Relaxed structures: P6222 NbGe2(0001) on P63/mmc MoS2(0001)

3 cells of NbGe2(0001) on 7 of MoS2(0001), with [01-10] along [5-4-10]; the film is strained by −2.2% and −2.2% in the plane and +1.2% along its normal. The learned potential PET-MAD placed the film on the substrate, for up to three pairs of terminations. DFT then relaxed up to 6 Å on each side of the interface, with the rest of the substrate held and the rest of the film rigid, and the same atoms of each slab alone.

The interface (36 Ge, 28 Mo, 18 Nb and 56 S atoms), relaxed in r2SCAN+rVV10:
138
Lattice="-1.5874 8.2483 0 -6.3495 -5.4989 0 0 0 50.4" pbc="T T F"
S -6.351 -1.832 7.301
S -3.176 -1.832 7.301
S -4.763 0.918 7.301
S -1.589 0.918 7.301
S -6.351 3.667 7.301
S -3.176 3.667 7.301
S -1.589 6.417 7.301
Mo -6.352 -3.666 8.856
Mo -4.764 -0.916 8.856
Mo -1.59 -0.916 8.856
Mo -6.352 1.833 8.856
Mo -3.177 1.833 8.856
Mo -4.764 4.583 8.856
Mo -1.59 4.583 8.856
S -6.352 -1.831 10.412
S -3.177 -1.831 10.412
S -4.764 0.918 10.412
S -1.589 0.918 10.412
S -6.352 3.668 10.412
S -3.177 3.668 10.412
S -1.589 6.417 10.412
S -6.349 -3.666 13.462
S -4.762 -0.916 13.462
S -1.587 -0.916 13.462
S -6.349 1.833 13.462
S -3.175 1.833 13.462
S -4.762 4.582 13.462
S -1.587 4.582 13.462
Mo -6.349 -1.833 15.017
Mo -3.175 -1.833 15.017
Mo -4.762 0.916 15.017
Mo -1.587 0.916 15.017
Mo -6.349 3.666 15.017
Mo -3.175 3.666 15.017
Mo -1.587 6.415 15.017
S -6.349 -3.666 16.573
S -4.762 -0.916 16.573
S -1.587 -0.916 16.573
S -6.349 1.833 16.573
S -3.175 1.833 16.573
S -4.762 4.582 16.573
S -1.587 4.582 16.573
S -6.349 -1.833 19.663
S -3.175 -1.833 19.663
S -4.762 0.916 19.663
S -1.587 0.916 19.663
S -6.349 3.666 19.663
S -3.175 3.666 19.663
S -1.587 6.415 19.663
Mo -6.349 -3.666 21.219
Mo -4.762 -0.916 21.219
Mo -1.587 -0.916 21.219
Mo -6.349 1.833 21.219
Mo -3.175 1.833 21.219
Mo -4.762 4.582 21.219
Mo -1.587 4.582 21.219
S -6.349 -1.833 22.774
S -3.175 -1.833 22.774
S -4.762 0.916 22.774
S -1.587 0.916 22.774
S -6.349 3.666 22.774
S -3.175 3.666 22.774
S -1.587 6.415 22.774
S -6.363 -3.733 25.82
S -1.604 -0.95 25.816
S -4.786 4.526 25.806
S -1.59 4.51 25.778
S -4.763 -0.929 25.875
S -6.312 1.743 25.881
S -3.229 1.742 25.89
Mo -1.609 6.338 27.34
Mo -6.352 -1.892 27.362
Mo -3.181 -1.895 27.377
Mo -1.599 0.872 27.405
Mo -6.363 3.599 27.38
Mo -3.18 3.612 27.35
Mo -4.771 0.841 27.52
S -6.336 -3.71 28.903
S -1.571 -0.985 28.912
S -4.758 4.521 28.895
S -1.606 4.523 28.87
S -4.747 -1.089 29.047
S -6.472 1.766 29.039
S -3.143 1.856 29.064
Ge -3.229 5.249 31.515
Ge -2.391 -0.255 31.616
Ge -0.284 1.448 31.609
Nb -7.443 1.635 31.613
Ge -5.432 3.603 31.65
Nb -4.471 -1.949 31.665
Ge -7.026 -1.157 31.671
Nb -2.853 2.42 31.701
Ge -4.934 0.745 31.776
Ge -3.06 -2.496 33.888
Ge -5.755 -1.649 33.94
Ge -0.989 -0.723 33.888
Ge -6.245 1.179 33.95
Ge -1.489 2.086 33.94
Ge -4.17 2.971 33.927
Nb -5.21 -4.35 34.008
Nb -3.612 0.22 34.042
Nb -2.03 4.806 33.993
Ge -5.493 -2.971 36.247
Ge -3.312 -1.182 36.239
Nb -5.994 -0.232 36.232
Nb -1.234 0.681 36.238
Ge -3.913 1.625 36.248
Ge -6.5 2.506 36.243
Ge -1.731 3.421 36.237
Nb -4.41 4.352 36.24
Ge -2.325 6.202 36.226
Ge -6.534 -3.871 38.512
Nb -4.408 -2.066 38.513
Ge -7.043 -1.178 38.514
Ge -2.281 -0.261 38.514
Ge -4.947 0.711 38.512
Nb -7.583 1.6 38.513
Nb -2.821 2.516 38.513
Ge -5.456 3.404 38.514
Ge -3.359 5.294 38.512
Nb -5.201 -4.354 40.745
Nb -3.614 0.228 40.745
Nb -2.026 4.811 40.745
Ge -3.069 -2.479 40.809
Ge -5.743 -1.646 40.807
Ge -0.981 -0.73 40.807
Ge -6.243 1.186 40.809
Ge -1.481 2.103 40.809
Ge -4.156 2.936 40.807
Nb -5.995 -0.23 42.948
Nb -1.233 0.686 42.948
Nb -4.407 4.352 42.948
Ge -5.441 -3.009 43.171
Ge -3.372 -1.104 43.168
Ge -3.853 1.573 43.171
Ge -6.547 2.562 43.168
Ge -1.785 3.478 43.168
Ge -2.266 6.156 43.171

The strained slab of P6222 NbGe2(0001) alone (36 Ge and 18 Nb atoms), relaxed in r2SCAN+rVV10:
54
Lattice="-1.5874 8.2483 0 -6.3495 -5.4989 0 0 0 25.6" pbc="T T F"
Ge -6.494 -4.082 6.962
Ge -7.124 -1.12 6.961
Ge -2.362 -0.204 6.961
Ge -4.906 0.501 6.962
Ge -5.537 3.462 6.961
Ge -3.319 5.083 6.962
Nb -4.428 -2.143 7.215
Nb -7.603 1.523 7.215
Nb -2.841 2.44 7.215
Ge -3.055 -2.579 9.348
Ge -5.801 -1.705 9.347
Ge -1.039 -0.788 9.347
Ge -6.23 1.087 9.348
Ge -1.468 2.003 9.348
Ge -4.214 2.878 9.347
Nb -5.222 -4.433 9.425
Nb -3.634 0.149 9.425
Nb -2.047 4.731 9.425
Ge -5.509 -3.036 11.651
Ge -3.348 -1.248 11.652
Nb -6.016 -0.309 11.67
Nb -1.254 0.607 11.67
Ge -3.921 1.547 11.651
Ge -6.522 2.417 11.652
Ge -1.76 3.334 11.652
Nb -4.428 4.273 11.67
Ge -2.334 6.129 11.651
Ge -6.554 -3.947 13.936
Nb -4.428 -2.142 13.937
Ge -7.064 -1.254 13.938
Ge -2.302 -0.338 13.938
Ge -4.967 0.635 13.936
Nb -7.603 1.524 13.937
Nb -2.841 2.44 13.937
Ge -5.476 3.328 13.938
Ge -3.38 5.217 13.936
Nb -5.222 -4.431 16.168
Ge -3.089 -2.556 16.232
Ge -5.764 -1.722 16.23
Ge -1.002 -0.806 16.23
Nb -3.634 0.152 16.168
Ge -6.264 1.11 16.232
Ge -1.502 2.026 16.232
Ge -4.177 2.86 16.23
Nb -2.047 4.734 16.168
Nb -6.015 -0.307 18.371
Nb -1.253 0.61 18.371
Nb -4.428 4.276 18.371
Ge -5.461 -3.086 18.594
Ge -3.392 -1.181 18.592
Ge -3.874 1.497 18.594
Ge -6.567 2.486 18.592
Ge -1.805 3.402 18.592
Ge -2.286 6.079 18.594
